Relaxed structures: Fm-3m NiSi2(111) on P6/mmm BaAg5(0001)

9 cells of NiSi2(111) on 4 of BaAg5(0001), with [1-10] along [11-20]; the film is strained by +2.2% and +2.2% in the plane and −1.2% along its normal. The learned potential PET-MAD placed the film on the substrate, for up to three pairs of terminations. DFT then relaxed up to 6 Å on each side of the interface, with the rest of the substrate held and the rest of the film rigid, and the same atoms of each slab alone.

The interface (60 Ag, 12 Ba, 36 Ni and 72 Si atoms), relaxed in r2SCAN+rVV10:
180
Lattice="11.6499 0 0 -5.8249 10.0891 0 0 0 38.4" pbc="T T F"
Ba 0.002 0.008 7.176
Ba 5.827 0.008 7.176
Ba -2.91 5.052 7.176
Ba 2.915 5.052 7.176
Ag 2.907 1.688 7.365
Ag 8.732 1.688 7.365
Ag 0.006 3.373 7.36
Ag 5.831 3.373 7.36
Ag -0.006 6.732 7.365
Ag 5.819 6.732 7.365
Ag -2.907 8.418 7.36
Ag 2.918 8.418 7.36
Ag 2.923 0 9.64
Ag 8.748 0 9.64
Ag -1.452 2.526 9.634
Ag 1.461 2.528 9.638
Ag 4.373 2.526 9.634
Ag 7.286 2.528 9.638
Ag 0.01 5.045 9.64
Ag 5.835 5.045 9.64
Ag -4.365 7.571 9.634
Ag -1.451 7.572 9.638
Ag 1.46 7.571 9.634
Ag 4.374 7.572 9.638
Ba 0 0 11.91
Ba 5.825 0 11.91
Ag 2.913 1.681 11.91
Ag 8.737 1.681 11.91
Ag 0 3.363 11.91
Ag 5.825 3.363 11.91
Ba -2.913 5.045 11.91
Ba 2.912 5.045 11.91
Ag 0 6.726 11.91
Ag 5.825 6.726 11.91
Ag -2.912 8.408 11.91
Ag 2.913 8.408 11.91
Ag 5.829 4.98 14.137
Ag -4.314 7.591 14.138
Ag 4.315 7.595 14.136
Ag 2.947 0.008 14.198
Ag 8.711 0.009 14.198
Ag 1.485 2.505 14.173
Ag 4.377 2.486 14.201
Ag 7.274 2.481 14.186
Ag 10.167 2.51 14.176
Ag -0.003 5.07 14.175
Ag -1.425 7.59 14.184
Ag 1.434 7.58 14.198
Ag 5.816 6.723 16.204
Ba 0.005 0.019 16.44
Ag 0.017 3.352 16.357
Ba -2.893 5.024 16.443
Ba 2.897 5.022 16.447
Ag 3.064 1.589 16.528
Ag 8.575 1.584 16.526
Ag 5.838 3.107 16.478
Ag -0.003 6.902 16.523
Ag -2.691 8.517 16.471
Ag 2.717 8.515 16.473
Ba 0.007 10.075 17.742
Ag 5.823 5.128 18.429
Ag 4.448 7.515 18.429
Ag 7.203 7.52 18.416
Ag -1.39 2.549 18.659
Ag 1.408 2.551 18.67
Ag -0.001 4.971 18.66
Ag 4.225 2.857 18.846
Ag 7.443 2.858 18.842
Ag -1.681 7.249 18.836
Ag 1.686 7.24 18.841
Ag -3.291 10.035 18.838
Ag 3.308 10.044 18.841
Si -0.013 1.059 20.568
Si -1.987 4.473 20.576
Si 1.962 4.474 20.58
Si 3.916 1.073 20.714
Si 7.712 1.074 20.712
Si -0.013 7.868 20.715
Si 5.81 4.389 20.752
Si -3.839 7.856 20.75
Si 3.809 7.856 20.755
Ni -0.012 3.335 21.378
Ni 5.813 6.699 21.384
Ni 3.871 3.335 21.483
Ni 7.758 3.339 21.483
Ni -1.953 6.695 21.476
Ni 1.927 6.696 21.477
Ni -3.895 10.065 21.478
Ni -0.009 10.061 21.529
Ni 3.873 10.066 21.48
Si 1.918 2.221 22.089
Si 9.711 2.223 22.091
Si -0.013 5.561 22.089
Si 3.869 5.575 22.098
Si 7.76 5.576 22.099
Si 5.815 8.946 22.096
Si 5.817 2.21 22.166
Si -1.949 8.941 22.163
Si 1.927 8.944 22.167
Si 0.006 3.324 23.669
Si 3.888 3.324 23.736
Si 7.778 3.325 23.736
Si -1.934 6.684 23.731
Si 1.949 6.683 23.732
Si 5.832 6.688 23.676
Si -3.877 10.053 23.733
Si 3.895 10.053 23.733
Si 0.011 10.048 23.78
Ni 1.943 2.207 24.466
Ni 5.837 2.205 24.5
Ni 9.73 2.207 24.467
Ni 0.011 5.553 24.465
Ni 3.901 5.566 24.463
Ni 7.772 5.568 24.466
Ni -1.934 8.924 24.498
Ni 1.962 8.922 24.499
Ni 5.838 8.92 24.463
Si 0.015 1.079 25.209
Si 3.887 1.083 25.214
Si 7.789 1.083 25.215
Si -1.927 4.442 25.21
Si 1.955 4.44 25.209
Si 5.838 4.447 25.214
Si -3.874 7.803 25.214
Si 0.014 7.795 25.214
Si 3.905 7.801 25.213
Si 1.988 2.181 26.805
Si 5.872 2.181 26.805
Si 9.755 2.181 26.805
Si 0.047 5.544 26.805
Si 3.93 5.544 26.805
Si 7.813 5.544 26.805
Si -1.895 8.907 26.805
Si 1.988 8.907 26.805
Si 5.872 8.907 26.805
Ni 0.046 1.06 27.522
Ni 3.93 1.06 27.522
Ni 7.813 1.06 27.522
Ni -1.895 4.423 27.522
Ni 1.988 4.423 27.522
Ni 5.871 4.423 27.522
Ni -3.837 7.786 27.522
Ni 0.046 7.786 27.522
Ni 3.93 7.786 27.522
Si 0.046 3.301 28.283
Si 3.929 3.301 28.283
Si 7.813 3.301 28.283
Si -1.895 6.665 28.283
Si 1.988 6.665 28.283
Si 5.871 6.665 28.283
Si -3.837 10.027 28.283
Si 0.046 10.027 28.283
Si 3.93 10.027 28.283
Si 0.045 1.064 29.885
Si 3.928 1.064 29.885
Si 7.811 1.064 29.885
Si -1.897 4.427 29.885
Si 1.986 4.427 29.885
Si 5.87 4.427 29.885
Si -3.839 7.79 29.885
Si 0.045 7.79 29.885
Si 3.928 7.79 29.885
Ni 0.044 3.305 30.564
Ni 3.928 3.305 30.564
Ni 7.811 3.305 30.564
Ni -1.897 6.668 30.564
Ni 1.986 6.668 30.564
Ni 5.869 6.668 30.564
Ni -3.839 10.031 30.564
Ni 0.044 10.031 30.564
Ni 3.928 10.031 30.564
Si 1.986 2.183 31.298
Si 5.87 2.183 31.298
Si 9.753 2.183 31.298
Si 0.045 5.546 31.298
Si 3.928 5.546 31.298
Si 7.811 5.546 31.298
Si -1.897 8.909 31.298
Si 1.986 8.909 31.298
Si 5.87 8.909 31.298

The strained slab of Fm-3m NiSi2(111) alone (36 Ni and 72 Si atoms), relaxed in r2SCAN+rVV10:
108
Lattice="11.6499 0 0 -5.8249 10.0891 0 0 0 24" pbc="T T F"
Si -0.024 1.101 6.739
Si 3.86 1.101 6.739
Si 7.743 1.101 6.739
Si -1.965 4.464 6.739
Si 1.918 4.464 6.739
Si 5.801 4.464 6.739
Si -3.907 7.827 6.739
Si -0.024 7.827 6.739
Si 3.86 7.827 6.739
Ni -0.025 3.344 7.437
Ni 3.859 3.344 7.437
Ni 7.742 3.344 7.437
Ni -1.966 6.707 7.437
Ni 1.917 6.707 7.437
Ni 5.8 6.707 7.437
Ni -3.908 10.07 7.437
Ni -0.025 10.07 7.437
Ni 3.859 10.07 7.437
Si 1.916 2.223 8.103
Si 5.799 2.223 8.103
Si 9.682 2.223 8.103
Si -0.026 5.586 8.103
Si 3.857 5.586 8.103
Si 7.741 5.586 8.103
Si -1.968 8.949 8.103
Si 1.916 8.949 8.103
Si 5.799 8.949 8.103
Si -0.015 3.338 9.711
Si 3.868 3.338 9.711
Si 7.751 3.338 9.711
Si -1.957 6.701 9.711
Si 1.926 6.701 9.711
Si 5.81 6.701 9.711
Si -3.899 10.064 9.711
Si -0.015 10.064 9.711
Si 3.868 10.064 9.711
Ni 1.93 2.215 10.461
Ni 5.813 2.215 10.461
Ni 9.697 2.215 10.461
Ni -0.012 5.578 10.461
Ni 3.872 5.578 10.461
Ni 7.755 5.578 10.461
Ni -1.953 8.941 10.461
Ni 1.93 8.941 10.461
Ni 5.813 8.941 10.461
Si -0.01 1.093 11.21
Si 3.873 1.093 11.21
Si 7.756 1.093 11.21
Si -1.952 4.456 11.21
Si 1.931 4.456 11.21
Si 5.815 4.456 11.21
Si -3.893 7.819 11.21
Si -0.01 7.819 11.21
Si 3.873 7.819 11.21
Si 1.954 2.201 12.796
Si 5.837 2.201 12.796
Si 9.72 2.201 12.796
Si 0.012 5.564 12.796
Si 3.896 5.564 12.796
Si 7.779 5.564 12.796
Si -1.929 8.927 12.796
Si 1.954 8.927 12.796
Si 5.837 8.927 12.796
Ni 0.012 1.08 13.513
Ni 3.895 1.08 13.513
Ni 7.778 1.08 13.513
Ni -1.93 4.443 13.513
Ni 1.953 4.443 13.513
Ni 5.837 4.443 13.513
Ni -3.872 7.806 13.513
Ni 0.012 7.806 13.513
Ni 3.895 7.806 13.513
Si 0.012 3.322 14.273
Si 3.895 3.322 14.273
Si 7.778 3.322 14.273
Si -1.93 6.685 14.273
Si 1.953 6.685 14.273
Si 5.837 6.685 14.273
Si -3.872 10.048 14.273
Si 0.012 10.048 14.273
Si 3.895 10.048 14.273
Si 0.01 1.084 15.876
Si 3.893 1.084 15.876
Si 7.777 1.084 15.876
Si -1.932 4.447 15.876
Si 1.952 4.447 15.876
Si 5.835 4.447 15.876
Si -3.873 7.81 15.876
Si 0.01 7.81 15.876
Si 3.893 7.81 15.876
Ni 0.01 3.325 16.555
Ni 3.893 3.325 16.555
Ni 7.776 3.325 16.555
Ni -1.932 6.689 16.555
Ni 1.952 6.689 16.555
Ni 5.835 6.689 16.555
Ni -3.874 10.052 16.555
Ni 0.01 10.052 16.555
Ni 3.893 10.052 16.555
Si 1.952 2.204 17.289
Si 5.835 2.204 17.289
Si 9.719 2.204 17.289
Si 0.01 5.567 17.289
Si 3.894 5.567 17.289
Si 7.777 5.567 17.289
Si -1.931 8.93 17.289
Si 1.952 8.93 17.289
Si 5.835 8.93 17.289

The interface (60 Ag, 12 Ba, 36 Ni and 72 Si atoms), relaxed in r2SCAN+rVV10:
180
Lattice="11.6499 0 0 -5.8249 10.0891 0 0 0 38.4" pbc="T T F"
Ag 2.908 0.004 7.158
Ag 8.733 0.004 7.158
Ag 1.451 2.524 7.157
Ag 4.365 2.525 7.157
Ag 7.276 2.524 7.157
Ag 10.19 2.525 7.157
Ag -0.004 5.048 7.158
Ag 5.821 5.048 7.158
Ag -1.461 7.569 7.157
Ag 1.453 7.57 7.157
Ag 4.364 7.569 7.157
Ag 7.278 7.57 7.157
Ba 0.001 0.001 9.254
Ba 5.826 0.001 9.254
Ba -2.912 5.046 9.254
Ba 2.913 5.046 9.254
Ag 2.913 1.686 9.403
Ag 8.738 1.686 9.403
Ag 0.004 3.367 9.403
Ag 5.829 3.367 9.403
Ag 0.001 6.73 9.403
Ag 5.826 6.73 9.403
Ag -2.908 8.412 9.403
Ag 2.917 8.412 9.403
Ag 2.913 0 11.653
Ag 8.737 0 11.653
Ag -1.456 2.522 11.653
Ag 1.456 2.522 11.653
Ag 4.369 2.522 11.653
Ag 7.281 2.522 11.653
Ag 0 5.045 11.653
Ag 5.825 5.045 11.653
Ag -4.369 7.567 11.653
Ag -1.456 7.567 11.653
Ag 1.456 7.567 11.653
Ag 4.369 7.567 11.653
Ba 0 0 13.81
Ba 5.829 0.001 13.826
Ba -2.907 5.042 13.82
Ba 2.911 5.048 13.804
Ag 2.903 1.746 13.948
Ag 0.033 6.707 13.942
Ag 5.767 6.702 13.942
Ag -2.896 8.403 13.912
Ag 8.724 1.688 13.95
Ag 0.055 3.375 13.956
Ag 5.799 3.378 13.955
Ag 2.927 8.356 13.952
Ag 2.916 0.033 16.135
Ag -1.43 7.545 16.136
Ag 7.261 7.547 16.118
Ag -1.403 2.537 16.172
Ag 7.223 2.537 16.181
Ag 2.91 10.03 16.168
Ag 1.468 2.521 16.277
Ag 4.368 2.519 16.279
Ag -0.009 5.054 16.274
Ag 5.851 5.055 16.272
Ag 1.432 7.594 16.274
Ag 4.405 7.598 16.272
Ba 2.922 5.104 17.904
Ba 0.037 0.024 18.143
Ba 8.756 4.999 18.134
Ba -0.041 10.088 18.17
Ag 8.72 1.641 18.304
Ag -2.924 8.362 18.31
Ag 2.923 1.652 18.696
Ag 0.232 3.489 18.738
Ag 5.64 3.491 18.738
Ag -0.108 6.782 18.692
Ag 5.959 6.788 18.686
Ag 2.939 8.269 18.716
Si 8.783 1.726 20.689
Si 1.002 1.796 20.674
Si 4.899 1.803 20.673
Si -0.868 5.037 20.662
Si 6.764 5.035 20.663
Si 1.087 8.406 20.66
Si 4.813 8.408 20.663
Si -2.868 8.451 20.707
Si 2.953 5.078 20.927
Ni 2.952 0.606 21.38
Ni -0.923 7.324 21.378
Ni 6.827 7.326 21.372
Ni 6.82 0.589 21.456
Ni 10.736 0.588 21.461
Ni 1.003 3.96 21.526
Ni 4.895 3.961 21.533
Ni 8.776 3.986 21.456
Ni 2.949 7.324 21.526
Si -0.955 2.83 22.128
Si 2.949 2.814 22.141
Si 6.855 2.83 22.13
Si -2.875 6.212 22.07
Si 0.986 6.215 22.135
Si 4.917 6.219 22.136
Si -4.813 9.565 22.074
Si -0.932 9.567 22.073
Si 2.95 9.59 22.125
Si 2.972 0.581 23.676
Si 6.855 0.586 23.714
Si 10.742 0.584 23.716
Si 8.797 3.953 23.714
Si -0.916 7.316 23.674
Si 6.86 7.317 23.671
Si 1.022 3.943 23.775
Si 4.926 3.943 23.778
Si 2.973 7.323 23.774
Ni -2.851 6.209 24.449
Ni -4.776 9.544 24.45
Ni -0.912 2.82 24.485
Ni 2.976 2.808 24.481
Ni 6.868 2.822 24.488
Ni 1.022 6.196 24.482
Ni 4.935 6.199 24.479
Ni -0.923 9.545 24.451
Ni 2.98 9.558 24.485
Si 1.035 1.689 25.211
Si 4.922 1.69 25.211
Si 8.805 1.703 25.215
Si -0.918 5.072 25.209
Si 2.979 5.067 25.206
Si 6.875 5.074 25.211
Si -2.848 8.431 25.214
Si 1.026 8.438 25.209
Si 4.933 8.438 25.21
Si -0.872 2.806 26.802
Si 3.012 2.806 26.802
Si 6.895 2.806 26.802
Si -2.813 6.169 26.802
Si 1.07 6.169 26.802
Si 4.953 6.169 26.802
Si -4.755 9.532 26.802
Si -0.872 9.532 26.802
Si 3.012 9.532 26.802
Ni 1.07 1.685 27.518
Ni 4.953 1.685 27.518
Ni 8.836 1.685 27.518
Ni -0.872 5.048 27.518
Ni 3.011 5.048 27.518
Ni 6.895 5.048 27.518
Ni -2.814 8.411 27.518
Ni 1.07 8.411 27.518
Ni 4.953 8.411 27.518
Si 3.011 0.564 28.279
Si 6.895 0.564 28.279
Si 10.778 0.564 28.279
Si 1.07 3.927 28.279
Si 4.953 3.927 28.279
Si 8.836 3.927 28.279
Si -0.872 7.29 28.279
Si 3.011 7.29 28.279
Si 6.894 7.29 28.279
Si 1.068 1.689 29.881
Si 4.951 1.689 29.881
Si 8.835 1.689 29.881
Si -0.874 5.052 29.881
Si 3.01 5.052 29.881
Si 6.893 5.052 29.881
Si -2.815 8.415 29.881
Si 1.068 8.415 29.881
Si 4.951 8.415 29.881
Ni 3.009 0.568 30.561
Ni 6.893 0.568 30.561
Ni 10.776 0.568 30.561
Ni 1.068 3.931 30.561
Ni 4.951 3.931 30.561
Ni 8.834 3.931 30.561
Ni -0.874 7.294 30.561
Ni 3.009 7.294 30.561
Ni 6.893 7.294 30.561
Si -0.873 2.809 31.295
Si 3.01 2.809 31.295
Si 6.893 2.809 31.295
Si -2.815 6.172 31.295
Si 1.068 6.172 31.295
Si 4.952 6.172 31.295
Si -4.757 9.535 31.295
Si -0.873 9.535 31.295
Si 3.01 9.535 31.295
